Relaxed surfaces of MnSe (P63/mmc)

Miller indices refer to the conventional cell with roughly a = 3.8 Å, c = 12.5 Å. A slab's termination, or an adsorbate's site, needn't be the most stable one. Unless it was free, the lattice is the bulk crystal's, which may come from another functional.

A (10-10) slab (16 Mn and 16 Se atoms), relaxed in r2SCAN:
32
Lattice="3.826 0 0 0 12.52 0 0 0 28.638" pbc="T T F"
Se 1.913 9.39 7.225
Mn 0 7.984 8.375
Mn 0 10.799 8.374
Se 1.913 0.037 9.281
Se 1.913 6.222 9.279
Mn 0 1.344 10.535
Mn 0 4.916 10.535
Se 0 9.39 10.612
Se 1.913 3.13 11.344
Mn 1.913 7.724 11.489
Mn 1.913 11.054 11.491
Se 0 6.267 12.73
Se 0 12.511 12.73
Mn 1.913 1.629 13.711
Mn 1.913 4.63 13.712
Se 1.913 9.389 13.821
Se 0 3.129 14.817
Mn 0 7.889 14.927
Mn 0 10.89 14.926
Se 1.913 0.007 15.909
Se 1.913 6.251 15.908
Mn 0 1.464 17.149
Mn 0 4.794 17.147
Se 0 9.39 17.294
Se 1.913 3.13 18.026
Mn 1.913 7.604 18.103
Mn 1.913 11.176 18.103
Se 0 6.297 19.357
Se 0 12.482 19.359
Mn 1.913 1.724 20.263
Mn 1.913 4.539 20.264
Se 0 3.13 21.414

A (10-13) slab (32 Mn and 32 Se atoms), relaxed in r2SCAN:
64
Lattice="7.652 0 0 1.913 15.9861 0 0 0 24.6599" pbc="T T F"
Se 1.925 15.765 7.082
Se 1.896 3.364 8.119
Se 5.737 10.458 8.098
Mn 1.921 13.536 8.138
Se 5.782 3.285 8.158
Se 1.909 7.077 8.198
Se 5.725 6.889 8.405
Mn 3.861 4.983 8.542
Mn 7.641 5.028 8.555
Se 1.906 10.901 8.614
Mn 6.023 0.816 8.728
Mn 1.627 0.89 8.689
Mn 3.852 8.817 8.659
Mn 7.621 8.813 8.657
Mn 5.75 12.518 9.317
Se 7.676 13.916 9.836
Se 3.801 13.879 9.852
Se 3.813 1.052 10.254
Mn 1.962 2.995 10.72
Mn 5.689 2.991 10.745
Mn 3.486 11.192 10.651
Mn 7.997 11.188 10.66
Se 7.66 1.102 10.8
Mn 1.911 6.751 10.756
Mn 5.751 6.698 11.024
Se 3.781 4.947 11.186
Se 7.708 4.936 11.2
Se 3.774 8.667 11.285
Se 7.706 8.666 11.288
Mn 5.731 14.826 11.443
Mn 1.916 14.542 11.602
Se 5.746 11.745 12.056
Se 1.91 11.987 12.6
Mn 5.74 9.19 13.056
Mn 1.925 8.907 13.215
Se 3.881 15.065 13.371
Se 7.601 15.066 13.368
Se 1.961 2.799 13.469
Se 5.687 2.81 13.455
Mn 7.644 1.047 13.633
Mn 3.832 0.996 13.902
Mn 3.781 4.751 13.937
Mn 7.705 4.755 13.911
Se 5.734 6.644 13.855
Mn 4.169 12.54 14.005
Mn 7.311 12.543 13.997
Se 1.93 6.693 14.401
Se 7.631 9.817 14.821
Se 3.855 9.854 14.805
Mn 1.906 11.213 15.342
Mn 7.371 6.929 15.929
Mn 4.116 6.855 15.967
Se 5.748 12.833 16.042
Mn 3.804 14.914 15.998
Mn 7.685 14.918 16
Mn 5.753 2.717 16.101
Mn 1.882 2.762 16.114
Se 7.669 0.857 16.251
Se 3.833 0.669 16.459
Se 3.846 4.381 16.536
Se 7.613 4.46 16.498
Mn 5.735 10.196 16.52
Se 1.917 13.274 16.559
Se 5.731 7.966 17.574

A (11-24) slab (28 Mn and 28 Se atoms), relaxed in r2SCAN:
56
Lattice="6.6268 0 0 0 14.6732 0 0 0 25.7088" pbc="T T F"
Se 3.5 13.793 7.264
Mn 2.498 1.277 7.761
Se 3.288 6.406 7.829
Se 4.377 2.792 7.904
Se 2.258 10.038 7.883
Mn 1.704 12.392 8.073
Mn 1.416 7.686 8.848
Mn 5.184 0.423 8.879
Mn 2.512 4.351 8.904
Mn 4.374 10.987 8.924
Se 6.305 12.77 9.412
Se 0.122 5.275 9.529
Se 5.692 8.926 9.503
Se 0.885 1.589 9.589
Mn 4.525 6.64 10.011
Mn 5.459 3.173 10.291
Mn 1.139 10.187 10.442
Mn 1.938 14.056 10.56
Se 3.124 11.823 11.092
Se 4.195 0.681 11.251
Se 2.339 8.018 11.268
Se 3.346 4.316 11.387
Mn 1.128 5.695 11.89
Mn 2.088 2.097 12.049
Mn 4.586 9.143 11.977
Mn 5.325 12.983 12.034
Se 5.668 7.004 12.787
Se 6.524 10.755 12.789
Se 0.855 14.344 12.843
Se 6.528 3.281 12.917
Mn 5.327 1.048 13.668
Mn 4.591 4.922 13.718
Mn 2.095 11.91 13.655
Mn 1.094 8.324 13.764
Se 3.33 9.682 14.334
Se 2.336 6.026 14.438
Se 4.199 13.335 14.46
Se 3.112 2.178 14.631
Mn 1.93 14.611 15.117
Mn 1.136 3.855 15.252
Mn 5.424 10.874 15.412
Mn 4.439 7.414 15.768
Se 0.068 8.742 16.115
Se 0.892 12.421 16.132
Se 5.667 5.132 16.184
Se 6.31 1.265 16.272
Mn 4.379 3.055 16.777
Mn 2.442 9.731 16.803
Mn 5.193 13.618 16.836
Mn 1.376 6.346 16.855
Mn 1.76 1.619 17.537
Se 2.238 3.99 17.801
Se 4.356 11.262 17.8
Se 3.187 7.674 17.925
Mn 2.508 12.822 17.947
Se 3.545 0.278 18.468

A (10-11) slab (32 Mn and 32 Se atoms), relaxed in r2SCAN:
64
Lattice="7.652 0 0 1.913 12.951 0 0 0 27.0925" pbc="T T F"
Se 7.654 0.425 7.059
Se 3.886 9.63 7.388
Se 7.615 9.627 7.39
Mn 5.756 7.917 8.2
Mn 1.925 8.169 8.244
Mn 1.925 11.154 8.253
Se 7.668 6.028 8.623
Se 3.81 6.062 8.619
Mn 1.658 1.138 8.77
Mn 5.99 1.139 8.761
Mn 5.745 10.623 8.939
Mn 1.945 4.452 9.486
Mn 5.713 4.503 9.494
Se 3.824 2.401 9.566
Se 7.643 2.658 10.06
Se 3.834 12.038 10.288
Se 7.64 12.048 10.293
Se 1.91 8.728 10.746
Se 5.747 8.72 10.746
Mn 3.803 6.921 11.124
Mn 7.681 6.889 11.113
Mn 3.824 0.388 11.653
Mn 7.649 0.286 11.819
Se 1.947 5.15 11.98
Se 5.707 5.187 11.992
Mn 3.769 9.988 12.111
Mn 7.71 9.985 12.112
Mn 7.653 3.343 12.626
Mn 3.826 3.354 12.666
Se 1.93 1.59 13.162
Se 5.721 1.61 13.174
Se 5.741 11.25 13.506
Se 1.912 11.261 13.587
Se 3.809 7.971 13.931
Se 7.67 7.95 13.919
Mn 1.914 6.206 14.425
Mn 5.739 6.218 14.466
Mn 3.884 12.522 14.982
Mn 7.595 12.526 14.98
Se 3.793 4.41 15.112
Se 7.685 4.374 15.101
Mn 5.742 9.274 15.274
Mn 1.915 9.172 15.44
Mn 1.937 2.638 15.966
Mn 5.711 2.671 15.978
Se 3.83 0.832 16.346
Se 7.645 0.84 16.347
Se 3.818 10.473 16.805
Se 7.665 10.463 16.8
Se 5.748 6.902 17.032
Se 1.915 7.158 17.528
Mn 3.795 5.108 17.606
Mn 7.68 5.057 17.598
Mn 1.906 11.888 18.154
Mn 4.082 8.421 18.323
Mn 7.401 8.421 18.332
Se 1.932 3.496 18.473
Se 5.726 3.532 18.469
Mn 3.812 1.391 18.848
Mn 5.727 11.357 18.84
Mn 7.635 1.642 18.893
Se 3.764 12.88 19.705
Se 7.688 12.884 19.702
Se 5.737 9.135 20.034

A (10-12) slab (48 Mn and 48 Se atoms), relaxed in r2SCAN:
96
Lattice="11.4779 0 0 0 14.1656 0 0 0 26.4793" pbc="T T F"
Mn 11.458 8.39 7.808
Se 11.469 6.014 8.245
Se 3.864 6.132 8.261
Se 7.673 6.235 8.36
Se 7.683 13.301 8.429
Se 1.999 9.458 8.555
Se 0.003 2.492 8.685
Se 3.837 2.455 8.708
Se 5.759 9.616 8.711
Se 9.516 9.551 8.681
Se 7.625 2.569 8.815
Mn 2.041 4.396 8.799
Mn 9.452 4.42 8.832
Mn 5.781 4.497 8.867
Mn 1.919 0.756 9.244
Mn 9.586 0.786 9.246
Se 0.079 13.014 9.166
Se 3.777 13.031 9.177
Mn 5.724 0.743 9.254
Mn 9.413 11.935 9.501
Mn 5.928 11.964 9.525
Mn 5.697 7.293 9.716
Mn 2.086 7.139 9.887
Mn 9.457 7.098 10.022
Mn 0.261 10.265 10.235
Mn 3.719 10.164 10.302
Mn 7.598 9.785 10.503
Mn 3.855 2.713 11.325
Mn 11.476 2.741 11.27
Se 1.915 4.638 11.387
Se 9.603 4.625 11.439
Mn 7.647 2.727 11.452
Se 5.724 4.581 11.458
Se 3.879 7.937 11.716
Se 11.471 7.962 11.663
Se 1.905 0.923 11.823
Mn 0.004 13.086 11.805
Mn 3.826 13.098 11.804
Se 5.775 0.859 11.866
Se 9.568 0.899 11.864
Se 7.639 7.759 11.877
Se 9.494 11.252 11.982
Se 1.93 11.253 12.053
Se 5.803 11.281 12.054
Mn 7.674 13.115 12.075
Mn 3.858 5.548 12.968
Mn 11.47 5.642 12.994
Mn 7.647 5.421 13.134
Mn 1.936 8.946 13.32
Mn 9.591 8.727 13.459
Mn 5.725 8.82 13.484
Mn 1.909 1.251 14.379
Se 3.78 3.086 14.402
Se 7.654 3.114 14.402
Se 0.089 3.116 14.476
Se 1.944 6.608 14.578
Se 7.678 13.445 14.632
Se 0.015 13.468 14.592
Se 3.808 13.508 14.59
Mn 5.758 1.268 14.651
Mn 9.579 1.28 14.65
Se 5.704 6.431 14.738
Se 9.591 6.406 14.792
Se 11.458 9.742 15.016
Se 3.859 9.786 14.997
Mn 1.936 11.639 15.003
Se 7.668 9.729 15.068
Mn 5.728 11.653 15.129
Mn 9.584 11.626 15.184
Mn 1.985 4.582 15.952
Mn 9.323 4.103 16.218
Mn 5.863 4.204 16.151
Mn 0.127 7.271 16.431
Mn 7.496 7.229 16.566
Mn 3.885 7.075 16.737
Mn 3.655 2.403 16.931
Mn 0.17 2.432 16.956
Mn 3.859 13.624 17.202
Mn 7.664 13.611 17.21
Mn 11.475 13.581 17.21
Se 5.805 1.335 17.279
Se 9.504 1.353 17.29
Mn 0.131 9.947 17.622
Mn 3.803 9.87 17.587
Se 1.958 11.798 17.64
Se 3.824 4.752 17.743
Mn 7.542 9.97 17.656
Se 5.746 11.911 17.747
Se 0.067 4.817 17.774
Se 9.58 11.875 17.77
Se 7.584 4.909 17.897
Se 1.901 1.066 18.029
Se 1.91 8.132 18.095
Se 5.719 8.235 18.194
Se 9.592 8.354 18.211
Mn 9.602 5.978 18.645
